Relaxed crystal structures

Ti2MnPtSb2 (R3m), relaxed in r2SCAN:
{"group": "R3m", "cell": {"a": 4.331, "c": 21.313}, "sites": [["Ti", "3a", 0, 0, 0], ["Ti", "3a", 0, 0, 0.4942], ["Mn", "3a", 0, 0, 0.1206], ["Pt", "3a", 0, 0, 0.6241], ["Sb", "3a", 0, 0, 0.2416], ["Sb", "3a", 0, 0, 0.7511]]}

Mn3Sb2As (P63/mmc), relaxed in r2SCAN:
{"group": "P6_3/mmc", "cell": {"a": 4.003, "c": 17.529}, "sites": [["Mn", "2a", 0, 0, 0], ["Mn", "4e", 0, 0, 0.1721], ["As", "2c", "1/3", "2/3", 0.25], ["Sb", "4f", "1/3", "2/3", 0.5849]]}

Mn3Sb2As (Cmcm), relaxed in r2SCAN:
{"group": "Cmcm", "cell": {"a": 12.037, "b": 6.957, "c": 5.785}, "sites": [["Mn", "4a", 0, 0, 0], ["Mn", "8e", 0.3511, 0, 0], ["As", "4c", 0, 0.3245, 0.25], ["Sb", "8g", 0.1727, 0.8384, 0.25]]}

Mn2FeNiSb2 (P-4m2), relaxed in r2SCAN:
{"group": "P-4m2", "cell": {"a": 4.198, "c": 5.978}, "sites": [["Ni", "1a", 0, 0, 0], ["Fe", "1c", 0.5, 0.5, 0.5], ["Mn", "2g", 0, 0.5, 0.2435], ["Sb", "2g", 0, 0.5, 0.7531]]}

Mn3Sb2Te (Cmcm), relaxed in r2SCAN:
{"group": "Cmcm", "cell": {"a": 12.533, "b": 7.231, "c": 6.032}, "sites": [["Mn", "4a", 0, 0, 0], ["Mn", "8e", 0.3299, 0, 0], ["Te", "4c", 0, 0.3342, 0.25], ["Sb", "8g", 0.1675, 0.8343, 0.25]]}

Mn3Sb2As (Cmcm), relaxed in r2SCAN:
{"group": "Cmcm", "cell": {"a": 3.997, "b": 20.918, "c": 5.78}, "sites": [["Mn", "4a", 0, 0, 0], ["Mn", "8f", 0, 0.3229, 0.003], ["Sb", "4c", 0, 0.114, 0.25], ["Sb", "4c", 0, 0.4396, 0.25], ["As", "4c", 0, 0.7785, 0.25]]}

Mn3Sb2As (C2/c), relaxed in r2SCAN:
{"group": "C2/c", "cell": {"a": 12.068, "b": 6.967, "c": 7.018, "beta": 124.73}, "sites": [["Mn", "4c", 0.25, 0.25, 0], ["Mn", "8f", 0.0765, 0.775, 0.0008], ["As", "4e", 0, 0.9136, 0.25], ["Sb", "8f", 0.3358, 0.9185, 0.249]]}
